Relaxed surfaces of LuTa7Cu6O22 (R-3)

Miller indices refer to the conventional cell with roughly a = 6.2 Å, c = 38.0 Å. A slab's termination, or an adsorbate's site, needn't be the most stable one. Unless it was free, the lattice is the bulk crystal's, which may come from another functional.

A (11-20) slab (24 Cu, 4 Lu, 88 O and 28 Ta atoms), relaxed in r2SCAN with the first 62 atoms held:
144
Lattice="10.8249 0 0 3.6083 12.6819 0 0 0 29.3219" pbc="T T F"
O 6.876 1.274 12.037
Ta 7.075 3.18 11.973
Ta 10.968 3.18 11.976
O 11.297 5.209 12.123
Ta 3.607 3.18 12.221
O 4.077 9.435 12.327
O 6.748 9.435 12.327
O 3.761 1.274 12.362
O 3.315 5.209 12.432
Cu 0 0 13.098
Lu 5.412 0 13.098
O 1.804 3.046 13.098
O 5.412 3.473 13.098
Ta 1.804 6.341 13.098
Cu 7.217 6.341 13.098
O 9.021 9.209 13.098
O 12.629 9.636 13.098
O 11.118 7.473 13.765
O 10.672 11.407 13.835
O 7.685 3.247 13.87
O 10.357 3.247 13.87
Ta 10.826 9.502 13.976
O 3.136 7.473 14.074
Ta 3.465 9.502 14.221
Ta 7.359 9.502 14.224
O 7.558 11.407 14.16
O 3.42 11.407 14.425
O 7.395 7.473 14.582
O 5.412 9.435 14.641
Cu 2.706 0 14.661
Cu 8.119 0 14.661
O 3.608 3.247 14.681
O 1.626 5.209 14.74
Cu 4.51 6.341 14.661
Cu 9.923 6.341 14.661
O 5.6 1.274 14.897
Ta 1.662 3.18 15.098
Ta 5.556 3.18 15.101
O 1.463 1.274 15.162
O 5.884 5.209 15.248
Ta 9.02 3.18 15.346
O 9.174 1.274 15.487
O 9.489 9.435 15.452
O 12.161 9.435 15.452
O 8.727 5.209 15.557
Lu 0 0 16.223
Cu 5.412 0 16.223
O 7.217 3.046 16.223
O 10.825 3.473 16.223
Cu 1.804 6.341 16.223
Ta 7.217 6.341 16.223
O 3.608 9.209 16.223
O 7.217 9.636 16.223
O 5.706 7.473 16.889
O 2.272 3.247 16.995
O 4.944 3.247 16.995
O 5.26 11.407 16.96
Ta 5.414 9.502 17.1
O 8.549 7.473 17.199
Ta 8.878 9.502 17.346
Ta 12.771 9.502 17.348
O 12.97 11.407 17.285
O 7.235 3.052 7.603
O 10.496 3.53 7.666
O 4.131 3.499 7.806
Ta 8.821 3.195 8.642
O 1.462 1.532 8.741
O 2.004 5.157 8.653
O 5.173 1.151 8.761
Ta 5.59 3.01 8.757
Cu 3.885 5.335 8.799
Cu 3.275 1.174 8.868
Ta 1.178 3.456 8.895
O 9.262 1.435 9.035
O 5.774 5.295 9.013
O 8.484 5.242 9.08
Lu 10.818 0.21 9.892
O 3.504 9.341 9.885
O 7.122 9.653 9.904
O 7.271 3.121 10.031
Ta 7.144 6.124 10.009
Cu 2.01 6.408 10
Cu 8.833 12.533 10
O 10.51 3.63 10.063
O 5.69 7.567 10.462
O 5.212 11.438 10.557
O 4.792 3.238 10.67
O 8.607 7.498 10.7
O 2.01 3.261 10.774
Ta 5.237 9.503 10.773
O 12.939 11.463 10.829
O 10.913 9.416 10.947
Ta 8.484 9.438 11.148
Ta 12.773 9.556 11.132
Cu 4.349 6.347 11.195
Cu 2.798 0.046 11.265
O 8.898 11.297 11.328
Cu 8.117 0.04 11.439
Cu 9.951 6.341 11.383
O 12.841 7.522 11.491
O 10.994 1.238 11.722
O 6.97 5.236 11.663
O 8.986 3.235 11.831
O 10.832 9.4 17.518
O 8.803 11.444 17.551
O 12.844 7.437 17.654
Cu 6.368 12.667 17.817
O 6.975 5.184 17.856
Cu 4.59 6.265 17.898
O 11.003 1.362 18.024
Cu 11.794 12.671 17.995
Cu 9.784 6.296 18.129
Ta 7.063 3.11 18.192
Ta 11.403 3.232 18.172
O 8.917 3.254 18.353
O 6.899 1.221 18.525
Ta 3.804 3.108 18.558
O 4.107 9.414 18.56
O 6.776 9.464 18.558
O 3.874 1.189 18.717
O 11.238 5.132 18.654
O 3.336 5.132 18.803
Cu 0.11 0.102 19.339
Ta 1.956 6.519 19.288
O 12.591 9.54 19.276
O 1.955 3.008 19.422
O 5.492 3.345 19.448
Cu 7.312 6.269 19.354
O 9.161 9.421 19.358
Lu 9.014 12.271 19.5
O 11.274 7.333 20.217
O 3.18 7.453 20.29
Ta 7.197 9.384 20.394
Cu 12.474 11.94 20.386
Ta 3.452 9.509 20.467
O 3.482 11.428 20.51
O 10.707 11.39 20.536
Cu 9.432 7.124 20.552
O 7.608 7.495 20.697
O 7.668 11.146 20.734
Ta 10.976 9.451 20.757
O 5.358 9.33 20.959
O 12.728 9.436 21.676
O 9.771 9.021 21.977

A (10-11) slab (12 Cu, 2 Lu, 44 O and 14 Ta atoms), relaxed in r2SCAN with the first 29 atoms held:
72
Lattice="6.2498 0 0 -3.1249 12.8096 0 0 0 25.7841" pbc="T T F"
O 3.125 2.676 10.861
O 4.923 0.473 10.985
O 2.354 8.766 11.344
O 0.771 2.519 11.357
Cu 1.562 5.642 11.35
Cu 4.687 5.642 11.35
Lu 0 12.047 11.35
Cu 3.125 12.047 11.35
O -1.798 10.812 11.716
O 0 8.609 11.84
Ta -2.002 8.919 11.94
O 4.1 6.957 12.551
Ta 2.248 2.64 12.69
O 4.707 2.707 12.679
O 2.459 4.69 12.693
O 2.389 0.732 12.806
O 1.062 10.992 12.979
Ta 1.125 9.133 13.444
O 3.125 9.286 13.566
O 1.483 7.12 13.693
O 0.771 2.895 14.002
Cu 0 6.024 14.03
Ta 3.125 6.024 14.03
Cu -1.562 12.428 14.03
Cu 1.562 12.428 14.03
O -0.771 9.152 14.057
O 4.766 4.928 14.366
O 3.125 2.762 14.494
Ta 5.125 2.914 14.615
O 0.691 5.038 7.607
O -2.328 10.191 7.722
O 4.077 6.366 7.808
Cu 2.968 4.839 7.929
O 2.514 3.05 8.202
O -0.205 7.838 8.201
Ta 4.128 8.383 8.267
Cu -1.606 11.655 8.575
Ta -0.48 5.758 8.683
O 2.348 8.144 8.806
Cu 2.376 10.783 8.913
O -0.156 2.076 9.1
O 2.217 0.289 9.486
Ta 1.698 2.104 9.489
O 0.676 10.45 9.722
O -1.565 8.616 10.02
Ta 0.866 8.556 10.023
O -1.058 4.386 10.055
O 0.582 6.549 10.146
Ta 5.114 2.402 10.804
O 5.199 1.039 15.129
O 1.599 9.35 15.308
O -2.453 11.419 15.287
O 3.8 7.359 15.409
O 2.223 5.103 15.548
Ta -2.269 9.477 15.527
O 0.099 3.55 16.058
Ta 2.165 3.148 16.312
O 1.754 1.265 16.521
O -0.691 9.602 16.576
O 4.043 3.2 16.658
Cu 1.605 6.441 16.82
Lu 6.024 0.087 16.888
Cu -0.12 12.767 16.905
Cu 4.439 6.338 16.969
Ta 1.145 9.557 17.132
O 3.118 9.675 17.231
O 1.198 11.577 17.415
Ta -0.514 3.527 17.866
O 1.093 7.877 17.863
O 1.459 3.675 18.021
O 5.571 1.701 18.283
O 4.965 5.139 18.318

A (01-12) slab (12 Cu, 2 Lu, 44 O and 14 Ta atoms), relaxed in r2SCAN with the first 27 atoms held:
72
Lattice="6.2498 0 0 0 13.1852 0 0 0 25.6096" pbc="T T F"
O 5.513 0.774 10.854
O 1.582 2.63 11.541
Ta 5.373 2.565 11.524
Cu 1.562 5.852 11.52
Cu 4.687 5.852 11.52
O 1.543 9.074 11.499
Ta 4.002 9.139 11.516
Cu 1.562 12.445 11.52
Cu 4.687 12.445 11.52
O 3.861 10.93 12.186
O 5.584 4.436 12.36
O 3.896 2.264 12.826
O 5.478 8.709 12.784
O 2.063 0.145 13.064
O 0 1.942 13.221
O 0.975 6.565 13.151
O 3.125 8.363 13.172
Ta 2 2.032 13.394
Ta 1.123 8.606 13.39
O 1.641 3.973 13.985
O 1.327 10.427 13.955
Ta 0 5.111 14.123
Cu 3.125 5.111 14.123
Cu 0 11.704 14.123
Lu 3.125 11.704 14.123
O 4.608 6.249 14.261
O 4.923 12.981 14.291
O 5.728 3.752 6.684
O 3.95 8.151 7.875
O 0.305 9.821 7.934
O 4.936 1.371 8.011
O 2.92 3.446 7.966
Ta 4.878 3.279 8.116
O 4.457 11.681 8.202
Ta 4.728 9.821 8.385
O 4.679 5.475 8.614
Cu 3.258 13.157 8.554
Cu 0.014 6.471 8.868
Lu 6.215 0.049 8.969
O 1.492 7.653 9.013
O 1.845 1.141 9.051
Ta 3.228 6.613 9.052
Ta 2.052 2.995 9.616
O 0.054 3.258 9.617
Ta 1.241 9.622 9.698
O 3.179 9.821 9.712
O 2.154 5.175 9.848
O 1.029 11.506 9.983
O 5.502 9.407 10.147
O 3.886 2.979 10.302
O 3.879 7.299 10.665
O 0.045 8.315 14.94
O 3.16 1.614 14.959
Ta 5.283 1.592 15.043
O 5.214 3.588 15.087
Ta 4.223 8.081 15.135
O 4.123 10.054 15.194
O 0.848 1.5 15.618
O 0.546 5.878 15.711
O 2.427 7.837 15.656
Cu 5.666 10.32 16.279
Cu 3.799 3.988 16.368
O 4.545 1.26 16.834
Ta 2.59 1.41 16.795
Ta 0.745 7.633 16.802
O 4.962 7.587 16.81
O 0.824 9.507 17.332
Cu 1.484 11.212 17.325
O 2.142 12.9 17.344
O 2.447 3.118 17.591
Cu 1.979 4.863 17.88
O 1.437 6.583 18.121

A (10-14) slab (18 Cu, 3 Lu, 66 O and 21 Ta atoms), relaxed in r2SCAN with the first 48 atoms held:
108
Lattice="6.2498 0 0 0 14.5914 0 0 0 29.9471" pbc="T T F"
O 2.063 3.061 12.14
Ta 5.127 5.37 12.345
O 3.125 5.696 12.324
O 4.1 10.298 12.324
Ta 1.125 12.65 12.355
O 3.125 12.836 12.412
O 0.771 5.731 12.843
O 5.478 12.893 12.919
O 3.861 0.753 13.237
O 4.923 3.692 13.248
O 2.459 8.241 13.289
O 1.483 10.868 13.327
Cu 0 2.677 14.042
Lu 3.125 2.677 14.042
Ta 2.248 6.334 14.038
O 4.707 6.392 14.004
Cu 0 9.973 14.042
Ta 3.125 9.973 14.042
Ta 4.002 13.612 14.046
O 1.543 13.554 14.08
O 1.327 1.662 14.836
O 2.389 4.601 14.847
O 4.766 9.077 14.757
O 3.791 11.704 14.795
O 0.771 7.052 15.165
O 5.478 14.214 15.241
O 3.125 7.109 15.672
Ta 5.125 7.296 15.729
Ta 1.123 14.575 15.739
O 2.15 9.647 15.76
O 3.125 14.25 15.76
O 4.187 2.293 15.944
Cu 1.562 4.015 16.394
Cu 4.687 4.015 16.394
Cu 1.562 11.311 16.394
Cu 4.687 11.311 16.394
O 5.188 5.738 16.844
Ta 2.002 8.047 17.049
O 0 8.372 17.028
O 0.975 12.975 17.028
Ta 4.25 0.735 17.059
O 0 0.922 17.116
O 3.896 8.408 17.547
O 2.354 0.978 17.623
O 0.736 3.429 17.941
O 1.798 6.368 17.952
O 5.584 10.918 17.993
O 4.608 13.545 18.031
O 0.222 3.131 7.459
O 3.679 3.393 7.824
Ta 1.906 2.664 8.038
O 1.819 0.827 8.412
O 4.465 7.937 8.44
O 0.558 12.497 8.445
O 5.798 5.54 8.546
O 0.715 9.021 8.99
Ta 5.129 3.78 9.108
Cu 2.948 7.328 9.192
Ta 5.95 7.318 9.275
Lu 6.238 14.44 9.338
O 4.834 10.803 9.394
Ta 0.503 10.93 9.407
Cu 3.1 14.56 9.467
O 1.651 3.404 9.631
O 5.284 1.937 9.82
O 1.575 6.539 10.122
O 4.459 13.5 10.099
O 3.788 4.478 10.308
O 2.31 11.391 10.373
O 6.183 4.45 10.893
O 5.276 7.049 11.05
Ta 4.116 11.769 10.972
O 1.08 14.189 11.103
Ta 1.885 4.667 11.155
O 6.216 11.499 11.16
Cu 4.522 1.338 11.517
Cu 2.048 7.851 11.493
Cu 1.617 1.292 11.691
Cu 4.659 8.649 11.7
O 1.538 9.062 18.642
O 4.779 1.651 18.748
Cu 3.101 5.332 18.736
Ta 0.753 1.714 18.779
Lu 6.168 5.389 18.875
Ta 5.328 9.118 18.853
Ta 6.224 12.636 18.931
Cu 3.163 12.684 18.891
O 4.41 4.26 19.44
O 0.706 14.418 19.517
O 5.419 7.296 19.563
O 1.695 11.757 19.639
O 3.789 9.92 19.665
O 2.28 2.408 19.893
Ta 1.935 9.856 20.267
Ta 4.199 2.57 20.5
O 0.045 9.711 20.482
O 5.361 12.329 20.497
Cu 2.327 14.563 20.507
O 6.208 2.488 20.592
Cu 3.911 7.542 20.657
O 0.906 5.204 20.865
Cu 4.561 13.824 21.084
O 3.84 0.853 21.33
Cu 1.624 6.835 21.258
O 2.423 8.46 21.508
Ta 1.428 3.521 21.593
O 3.347 3.566 21.886
O 0.772 3.303 23.173
